Relaxed structures from a DFT study of HfCp(NMe2)3 adsorbed on amorphous Si3N4 with 4.3 NH2 and 4.3 NH per nm²

They can include metastable forms and reference structures, such as a clean host or a free molecule. Learned potentials proposed many of the starting structures, and made any amorphous part.

A slab (C11H51HfN49Si31), relaxed in r2SCAN+rVV10 with the first 39 atoms held:
143
Lattice="10.7284 0 0 0.5929 10.8538 0 0 0 33" pbc="T T F"
H 2.188 4.547 5
H 5.754 2.33 5.18
H 10.494 4.261 5.169
H 3.997 7.335 5.398
H 6.981 8.052 5.417
H 3.483 2.948 5.589
H 6.258 10.457 5.727
H 5.228 4.859 5.786
Si 1.007 4.577 5.898
H 1.956 8.568 6.009
H 10.335 1.802 6.179
N 3.734 6.919 6.282
Si 5.192 1.868 6.478
N 3.711 2.662 6.536
N 8.811 6.255 6.483
H 2.967 10.382 6.474
N 5.474 0.144 6.553
H 8.732 0.884 6.606
H 11.187 8.916 6.608
N 0.959 6.191 6.706
Si 7.428 7.49 6.714
N 8.138 0.096 6.828
Si 4.791 5.75 6.882
Si 2.231 7.385 6.867
N 10.335 8.554 7.019
N 1.193 3.546 7.276
Si 10.277 6.88 7.401
N 3.258 10.443 7.433
Si 10.619 2.415 7.501
N 6.178 6.616 7.522
Si 6.697 0.455 7.707
N 6.376 2.136 7.84
Si 2.889 3.427 7.774
Si 9.291 9.658 7.783
Si 8.696 4.95 7.914
N 7.897 8.588 7.904
N 9.094 3.269 7.985
N 3.942 4.813 8.137
N 2.371 7.853 8.543
Si 2.256 0.797 8.611
N 0.537 1.142 8.56
Si 3.474 9.261 8.637
Si 7.494 3.03 8.846
N 9.789 5.976 8.787
N 7.279 4.749 8.904
N 3.064 2.268 9.006
N 4.977 8.639 8.985
Si 6.625 8.932 9.009
Si 6.408 6.203 9.219
N 7.103 10.534 9.34
N 9.651 10.529 9.298
Si 3.922 5.075 9.827
N 3.403 10.564 9.806
Si 10.529 0.268 9.896
Si 2.006 7.063 10.113
N 4.999 6.271 10.231
N 6.935 7.643 10.153
N 2.31 5.332 10.298
Si 10.045 5.753 10.444
N 7.779 2.453 10.464
Si 8.438 10.3 10.482
Si 3.64 2.444 10.633
N 4.646 3.772 10.602
Si 4.789 7.947 10.624
N 0.96 9.674 10.6
N 10.514 4.114 10.795
N 0.414 7.039 10.752
N 3.083 8.02 11.131
N 4.72 1.247 11.235
N 10.473 1.348 11.274
Si 9.434 2.774 11.276
N 8.978 8.824 11.297
Si 4.328 10.701 11.273
Si 1.427 4.255 11.405
Si 10.648 8.553 11.4
Si 6.431 1.736 11.526
H 5.096 4.004 11.483
N 8.758 6.051 11.535
N 2.22 2.709 11.616
Si 7.902 7.506 11.567
N 5.223 9.286 11.69
Si 2.136 9.357 11.827
H 6.187 9.576 11.83
N 7.267 0.271 11.859
H 8.476 5.279 12.132
Si 1.258 1.404 12.262
N 2.909 10.825 12.315
N 6.225 2.805 12.84
H 8.192 10.848 12.77
N 9.031 3.234 12.902
N 0.858 8.785 12.866
N 1.29 4.879 13.01
N 7.008 7.469 13.021
H 0.848 5.787 13.079
H 7.005 3.347 13.185
H 9.88 3.592 13.341
H 6.304 8.148 13.269
H 8.745 2.454 13.483
H 5.492 2.637 13.511
H 5.104 5.533 13.542
H 2.146 4.904 13.552
H 0.988 8.07 13.569
H 3.73 7.789 13.661
N 0.762 1.776 13.864
H 7.492 7.153 13.851
C 4.435 5.806 14.345
H 5.128 10.511 14.29
H 0.405 0.986 14.386
H 1.443 2.269 14.425
C 3.702 7.011 14.409
H 6.936 4.909 14.555
H 7.424 9.989 14.846
H 8.607 5.367 14.878
H 3.804 9.722 15.143
C 4.818 10.104 15.264
C 7.649 5.101 15.353
C 4.158 5.062 15.52
C 2.968 7.016 15.619
N 5.731 9.08 15.73
H 4.586 4.105 15.785
C 7.073 9.624 15.825
H 7.826 4.159 15.897
H 4.184 0.094 15.972
H 2.323 7.808 15.974
N 7.176 6.151 16.231
H 7.786 8.872 16.168
C 3.25 5.808 16.308
Hf 5.38 7.153 16.31
H 7.113 10.475 16.523
H 9.123 6.788 16.781
C 8.189 6.427 17.24
H 2.85 5.518 17.268
H 8.441 5.519 17.808
H 7.842 7.182 17.948
N 5.216 7.441 18.322
H 5.031 9.523 18.382
H 5.378 5.367 18.632
C 4.973 8.664 19.052
C 5.169 6.284 19.191
H 3.98 8.668 19.53
H 4.187 6.166 19.677
H 5.713 8.804 19.855
H 5.921 6.354 19.992

A slab (C11H51HfN49Si31), relaxed in r2SCAN+rVV10 with the first 39 atoms held:
143
Lattice="10.7284 0 0 0.5929 10.8538 0 0 0 33" pbc="T T F"
H 2.188 4.547 5
H 5.754 2.33 5.18
H 10.494 4.261 5.169
H 3.997 7.335 5.398
H 6.981 8.052 5.417
H 3.483 2.948 5.589
H 6.258 10.457 5.727
H 5.228 4.859 5.786
Si 1.007 4.577 5.898
H 1.956 8.568 6.009
H 10.335 1.802 6.179
N 3.734 6.919 6.282
Si 5.192 1.868 6.478
N 3.711 2.662 6.536
N 8.811 6.255 6.483
H 2.967 10.382 6.474
N 5.474 0.144 6.553
H 8.732 0.884 6.606
H 11.187 8.916 6.608
N 0.959 6.191 6.706
Si 7.428 7.49 6.714
N 8.138 0.096 6.828
Si 4.791 5.75 6.882
Si 2.231 7.385 6.867
N 10.335 8.554 7.019
N 1.193 3.546 7.276
Si 10.277 6.88 7.401
N 3.258 10.443 7.433
Si 10.619 2.415 7.501
N 6.178 6.616 7.522
Si 6.697 0.455 7.707
N 6.376 2.136 7.84
Si 2.889 3.427 7.774
Si 9.291 9.658 7.783
Si 8.696 4.95 7.914
N 7.897 8.588 7.904
N 9.094 3.269 7.985
N 3.942 4.813 8.137
N 2.371 7.853 8.543
Si 2.261 0.795 8.616
N 0.539 1.141 8.565
Si 3.485 9.26 8.628
Si 7.496 3.029 8.84
N 9.801 5.961 8.787
N 7.275 4.741 8.894
N 3.078 2.262 8.998
N 4.979 8.623 8.99
Si 6.637 8.919 9.037
Si 6.426 6.201 9.217
N 7.101 10.531 9.34
N 9.645 10.525 9.313
Si 3.918 5.097 9.822
N 3.425 10.558 9.807
Si 10.522 0.275 9.9
Si 1.967 7.065 10.099
N 7.031 7.596 10.103
N 5.013 6.282 10.247
N 2.293 5.343 10.27
N 7.784 2.458 10.463
Si 10.035 5.743 10.45
Si 8.424 10.338 10.505
Si 3.649 2.448 10.623
N 4.635 3.791 10.6
Si 4.707 7.946 10.608
N 0.963 9.689 10.61
N 10.525 4.114 10.83
N 11.112 7.051 10.755
N 3.038 7.995 11.134
N 4.737 1.269 11.239
N 10.474 1.357 11.278
Si 9.43 2.778 11.284
Si 4.375 10.707 11.262
Si 1.464 4.261 11.399
Si 10.643 8.572 11.414
N 8.966 8.866 11.373
Si 6.443 1.771 11.542
H 5.07 4.044 11.478
N 8.728 6.032 11.517
N 2.221 2.695 11.583
Si 7.915 7.517 11.552
N 5.257 9.281 11.58
Si 2.15 9.369 11.827
N 7.376 0.383 11.894
Si 1.264 1.4 12.238
H 8.565 5.321 12.222
N 2.941 10.834 12.315
H 5.806 9.128 12.42
H 7.806 10.64 12.693
N 6.195 2.804 12.884
N 8.996 3.217 12.911
N 0.876 8.793 12.869
N 1.593 4.968 12.966
N 7.023 7.671 13.023
H 1.208 5.893 13.093
H 6.875 3.48 13.196
H 6.297 6.989 13.209
H 5.296 2.853 13.335
H 8.582 2.462 13.449
H 9.834 3.493 13.415
H 1.025 8.065 13.552
H 1.356 4.364 13.742
N 0.787 1.836 13.841
H 7.564 7.808 13.876
H 9.688 10.142 13.962
H 10.704 1.338 14.192
H 9.535 6.47 14.348
H 6.006 10.634 14.332
H 1.534 1.71 14.515
H 4.64 9.526 14.474
H 7.148 1.072 14.599
C 9.486 10.57 14.935
C 5.275 10.228 15.034
H 10.417 7.807 15.109
H 7.339 5.873 15.169
C 7.877 0.641 15.27
C 9.71 7.003 15.298
H 4.028 0.201 15.354
N 8.478 7.531 15.846
H 10.179 6.282 15.985
C 7.539 6.444 16.089
C 10.232 10.305 16.112
N 5.914 9.578 16.162
H 11.085 9.646 16.183
H 6.584 6.82 16.464
H 4.3 8.239 16.459
Hf 7.917 9.372 16.575
C 7.996 0.944 16.651
H 7.935 5.732 16.827
C 4.889 8.991 17.009
C 9.091 0.216 17.168
H 7.359 1.619 17.205
H 4.178 9.754 17.362
H 5.33 8.507 17.881
H 9.435 0.225 18.192
H 8.966 7.132 18.552
N 7.838 8.895 18.551
H 6.746 10.654 18.917
C 8.531 7.842 19.257
C 7.269 9.864 19.464
H 7.85 7.29 19.923
H 9.344 8.237 19.887
H 6.534 9.396 20.137
H 8.035 10.34 20.097

A slab (C11H51HfN49Si31), relaxed in r2SCAN+rVV10 with the first 39 atoms held:
143
Lattice="10.7284 0 0 0.5929 10.8538 0 0 0 33" pbc="T T F"
H 2.188 4.547 5
H 5.754 2.33 5.18
H 10.494 4.261 5.169
H 3.997 7.335 5.398
H 6.981 8.052 5.417
H 3.483 2.948 5.589
H 6.258 10.457 5.727
H 5.228 4.859 5.786
Si 1.007 4.577 5.898
H 1.956 8.568 6.009
H 10.335 1.802 6.179
N 3.734 6.919 6.282
Si 5.192 1.868 6.478
N 3.711 2.662 6.536
N 8.811 6.255 6.483
H 2.967 10.382 6.474
N 5.474 0.144 6.553
H 8.732 0.884 6.606
H 11.187 8.916 6.608
N 0.959 6.191 6.706
Si 7.428 7.49 6.714
N 8.138 0.096 6.828
Si 4.791 5.75 6.882
Si 2.231 7.385 6.867
N 10.335 8.554 7.019
N 1.193 3.546 7.276
Si 10.277 6.88 7.401
N 3.258 10.443 7.433
Si 10.619 2.415 7.501
N 6.178 6.616 7.522
Si 6.697 0.455 7.707
N 6.376 2.136 7.84
Si 2.889 3.427 7.774
Si 9.291 9.658 7.783
Si 8.696 4.95 7.914
N 7.897 8.588 7.904
N 9.094 3.269 7.985
N 3.942 4.813 8.137
N 2.371 7.853 8.543
Si 2.262 0.796 8.615
N 0.54 1.139 8.563
Si 3.486 9.259 8.629
Si 7.496 3.03 8.838
N 9.803 5.959 8.788
N 7.273 4.74 8.889
N 3.077 2.263 8.999
N 4.98 8.624 8.999
Si 6.639 8.916 9.039
Si 6.427 6.201 9.217
N 7.1 10.531 9.343
N 9.643 10.526 9.313
Si 3.917 5.099 9.821
N 3.426 10.559 9.806
Si 10.523 0.27 9.898
Si 1.961 7.066 10.1
N 7.04 7.59 10.096
N 5.014 6.281 10.248
N 2.291 5.345 10.266
N 7.786 2.463 10.461
Si 10.033 5.741 10.451
Si 8.423 10.341 10.508
Si 3.649 2.449 10.626
N 4.631 3.794 10.602
Si 4.705 7.942 10.616
N 0.963 9.682 10.607
N 10.529 4.114 10.838
N 11.107 7.053 10.762
N 3.034 7.991 11.137
N 4.738 1.271 11.243
N 10.477 1.354 11.274
Si 9.431 2.776 11.282
Si 4.378 10.706 11.257
Si 1.468 4.264 11.4
Si 10.636 8.576 11.419
N 8.961 8.87 11.37
Si 6.446 1.778 11.543
H 5.067 4.051 11.479
N 8.71 6.016 11.502
Si 7.921 7.513 11.547
N 2.22 2.693 11.586
N 5.252 9.279 11.589
Si 2.146 9.363 11.827
N 7.379 0.391 11.896
Si 1.265 1.396 12.23
H 8.616 5.349 12.261
N 2.942 10.828 12.311
H 5.789 9.108 12.432
H 7.862 10.678 12.725
N 6.204 2.818 12.881
N 9.002 3.201 12.914
N 0.864 8.813 12.873
N 1.622 4.979 12.958
N 7.056 7.67 13.018
H 1.304 5.93 13.078
H 6.874 3.516 13.165
H 5.307 2.881 13.334
H 8.535 2.459 13.425
H 9.848 3.422 13.433
H 6.468 6.931 13.373
H 0.969 8.143 13.622
N 0.788 1.811 13.843
H 1.39 4.404 13.756
H 4.262 6.749 13.806
H 7.478 8.173 13.794
H 10.731 1.266 14.18
H 9.484 9.927 14.256
H 4.077 10.366 14.404
H 1.546 1.697 14.508
H 3.671 8.257 14.505
H 5.823 0.785 14.581
C 4.043 7.263 14.756
H 9.405 7.552 14.776
H 6.023 5.464 15.011
H 7.886 0.213 15.181
H 3.225 6.693 15.224
C 9.032 10.13 15.239
C 4.604 10.587 15.322
C 5.243 0.414 15.414
N 5.201 7.333 15.627
N 8.177 9.04 15.676
C 8.967 7.816 15.752
C 5.658 5.982 15.915
H 9.871 10.276 15.94
H 8.361 6.968 16.078
H 4.839 5.366 16.318
Hf 6.245 8.933 16.406
H 9.798 7.925 16.465
C 4.164 10.3 16.638
H 6.464 5.984 16.651
C 5.568 0.555 16.786
H 3.259 9.771 16.902
H 6.457 1.022 17.186
C 5.121 10.819 17.545
N 6.682 8.151 18.238
H 4.79 7.265 18.447
H 8.606 8.967 18.404
H 5.077 10.759 18.622
C 7.849 8.486 19.025
C 5.666 7.517 19.051
H 6.04 6.586 19.503
H 8.298 7.587 19.475
H 5.334 8.165 19.878
H 7.604 9.169 19.855

A slab (C11H51HfN49Si31), relaxed in r2SCAN+rVV10 with the first 39 atoms held:
143
Lattice="10.7284 0 0 0.5929 10.8538 0 0 0 33" pbc="T T F"
H 2.188 4.547 5
H 5.754 2.33 5.18
H 10.494 4.261 5.169
H 3.997 7.335 5.398
H 6.981 8.052 5.417
H 3.483 2.948 5.589
H 6.258 10.457 5.727
H 5.228 4.859 5.786
Si 1.007 4.577 5.898
H 1.956 8.568 6.009
H 10.335 1.802 6.179
N 3.734 6.919 6.282
Si 5.192 1.868 6.478
N 3.711 2.662 6.536
N 8.811 6.255 6.483
H 2.967 10.382 6.474
N 5.474 0.144 6.553
H 8.732 0.884 6.606
H 11.187 8.916 6.608
N 0.959 6.191 6.706
Si 7.428 7.49 6.714
N 8.138 0.096 6.828
Si 4.791 5.75 6.882
Si 2.231 7.385 6.867
N 10.335 8.554 7.019
N 1.193 3.546 7.276
Si 10.277 6.88 7.401
N 3.258 10.443 7.433
Si 10.619 2.415 7.501
N 6.178 6.616 7.522
Si 6.697 0.455 7.707
N 6.376 2.136 7.84
Si 2.889 3.427 7.774
Si 9.291 9.658 7.783
Si 8.696 4.95 7.914
N 7.897 8.588 7.904
N 9.094 3.269 7.985
N 3.942 4.813 8.137
N 2.371 7.853 8.543
Si 2.265 0.796 8.616
N 0.543 1.137 8.555
Si 3.486 9.26 8.629
Si 7.495 3.03 8.837
N 9.796 5.966 8.787
N 7.275 4.742 8.894
N 3.073 2.265 9.005
N 4.981 8.625 8.994
Si 6.639 8.921 9.04
Si 6.424 6.201 9.218
N 7.103 10.534 9.343
N 9.645 10.531 9.306
Si 3.915 5.093 9.823
N 3.43 10.559 9.808
Si 10.525 0.272 9.887
Si 1.966 7.061 10.096
N 7.023 7.597 10.112
N 5.01 6.279 10.246
N 2.287 5.337 10.259
Si 10.033 5.749 10.447
N 7.782 2.461 10.459
Si 8.43 10.346 10.505
Si 3.641 2.447 10.636
N 4.618 3.792 10.613
Si 4.713 7.943 10.611
N 0.968 9.689 10.605
N 10.519 4.116 10.815
N 0.385 7.052 10.754
N 3.04 7.989 11.13
N 4.737 1.27 11.249
N 10.47 1.361 11.253
Si 9.43 2.779 11.265
N 8.976 8.871 11.348
Si 4.38 10.703 11.264
Si 1.453 4.257 11.388
Si 10.647 8.576 11.413
Si 6.447 1.775 11.542
H 5.08 4.02 11.488
N 8.728 6.038 11.518
Si 7.928 7.53 11.549
N 2.207 2.689 11.6
N 5.257 9.275 11.591
Si 2.15 9.361 11.824
N 7.383 0.389 11.899
Si 1.25 1.377 12.228
H 8.575 5.338 12.235
N 2.945 10.826 12.316
H 5.804 9.133 12.436
H 7.826 10.654 12.707
N 6.197 2.874 12.831
N 9.02 3.217 12.902
N 1.566 4.974 12.945
N 0.875 8.789 12.867
H 1.118 5.864 13.11
N 7.102 7.74 13.052
H 6.939 3.458 13.186
H 8.604 2.467 13.442
H 9.854 3.518 13.398
H 3.695 6.508 13.352
H 6.386 7.089 13.351
H 5.428 2.731 13.464
H 0.999 8.081 13.582
N 0.703 1.681 13.844
H 1.489 4.375 13.756
H 7.709 7.93 13.839
H 10.519 1.277 14.016
H 3.791 4.015 14.319
C 4.107 6.905 14.272
H 3.116 8.905 14.442
H 1.335 1.307 14.541
H 9.905 6.43 14.551
H 2.867 2.652 14.914
C 3.777 8.156 14.855
H 5.461 5.284 14.988
C 5.023 6.258 15.138
C 3.481 3.503 15.23
H 10.72 5.051 15.313
H 10.565 8.753 15.365
C 10.4 6.082 15.474
H 4.37 3.091 15.736
N 0.794 6.915 15.848
N 2.729 4.391 16.094
C 4.477 8.267 16.081
C 11.074 8.253 16.201
H 9.629 6.077 16.262
Hf 2.739 6.428 16.296
C 5.25 7.094 16.25
H 1.191 8.885 16.491
H 1.334 2.914 16.675
H 4.42 9.097 16.769
C 2.041 3.628 17.123
H 5.894 6.864 17.086
H 10.377 8.227 17.053
H 2.741 3.056 17.75
H 1.469 4.282 17.785
N 2.689 6.846 18.312
H 0.635 6.348 18.357
H 4.641 7.505 18.755
C 1.44 6.647 19.031
C 3.692 7.31 19.247
H 1.124 7.571 19.539
H 3.371 8.238 19.746
H 1.54 5.873 19.808
H 3.873 6.572 20.044

A slab (H28N46Si31), relaxed in r2SCAN+rVV10 with the first 39 atoms held:
105
Lattice="10.7284 0 0 0.5929 10.8538 0 0 0 26" pbc="T T F"
H 2.188 4.547 5
H 5.754 2.33 5.18
H 10.494 4.261 5.169
H 3.997 7.335 5.398
H 6.981 8.052 5.417
H 3.483 2.948 5.589
H 6.258 10.457 5.727
H 5.228 4.859 5.786
Si 1.007 4.577 5.898
H 1.956 8.568 6.009
H 10.335 1.802 6.179
N 3.734 6.919 6.282
Si 5.192 1.868 6.478
N 3.711 2.662 6.536
N 8.811 6.255 6.483
H 2.967 10.382 6.474
N 5.474 0.144 6.553
H 8.732 0.884 6.606
H 11.187 8.916 6.608
N 0.959 6.191 6.706
Si 7.428 7.49 6.714
N 8.138 0.096 6.828
Si 4.791 5.75 6.882
Si 2.231 7.385 6.867
N 10.335 8.554 7.019
N 1.193 3.546 7.276
Si 10.277 6.88 7.401
N 3.258 10.443 7.433
Si 10.619 2.415 7.501
N 6.178 6.616 7.522
Si 6.697 0.455 7.707
N 6.376 2.136 7.84
Si 2.889 3.427 7.774
Si 9.291 9.658 7.783
Si 8.696 4.95 7.914
N 7.897 8.588 7.904
N 9.094 3.269 7.985
N 3.942 4.813 8.137
N 2.371 7.853 8.543
Si 2.254 0.796 8.613
N 0.534 1.143 8.567
Si 3.473 9.262 8.638
Si 7.492 3.032 8.843
N 9.796 5.968 8.787
N 7.275 4.749 8.897
N 3.074 2.262 8.996
N 4.974 8.64 8.991
Si 6.623 8.931 9.008
Si 6.407 6.202 9.218
N 7.102 10.533 9.34
N 9.649 10.517 9.303
Si 3.917 5.082 9.822
N 3.397 10.564 9.811
Si 10.521 0.266 9.902
Si 1.999 7.076 10.109
N 6.937 7.641 10.147
N 4.997 6.272 10.228
N 2.304 5.345 10.285
Si 10.057 5.751 10.448
N 7.773 2.462 10.466
Si 8.433 10.294 10.488
Si 3.638 2.436 10.624
N 4.631 3.776 10.61
Si 4.783 7.947 10.631
N 0.959 9.682 10.623
N 0.41 7.051 10.741
N 10.533 4.109 10.804
N 3.077 8.015 11.146
N 4.718 1.245 11.231
N 10.447 1.353 11.278
Si 9.426 2.79 11.269
N 8.965 8.82 11.315
Si 4.325 10.699 11.28
Si 1.456 4.26 11.396
Si 10.64 8.552 11.409
Si 6.428 1.74 11.528
H 5.051 4.043 11.491
N 8.751 6.037 11.512
N 2.205 2.682 11.58
Si 7.897 7.488 11.561
N 5.223 9.284 11.694
H 6.187 9.576 11.829
N 7.27 0.28 11.858
Si 2.132 9.352 11.856
H 8.522 5.276 12.145
Si 1.24 1.393 12.236
N 2.908 10.829 12.33
H 8.167 10.843 12.773
N 6.231 2.746 12.895
N 9.004 3.284 12.879
N 0.846 8.776 12.875
N 1.468 4.992 12.956
H 1.868 5.913 13.047
N 6.977 7.408 13.001
H 6.822 3.538 13.09
H 6.239 8.053 13.237
H 5.346 2.761 13.374
H 9.826 3.607 13.381
H 8.512 2.618 13.461
H 0.936 8.069 13.59
H 1.68 4.407 13.749
N 0.756 1.814 13.84
H 7.429 7.032 13.82
H 10.623 1.377 14.139
H 1.466 1.602 14.53
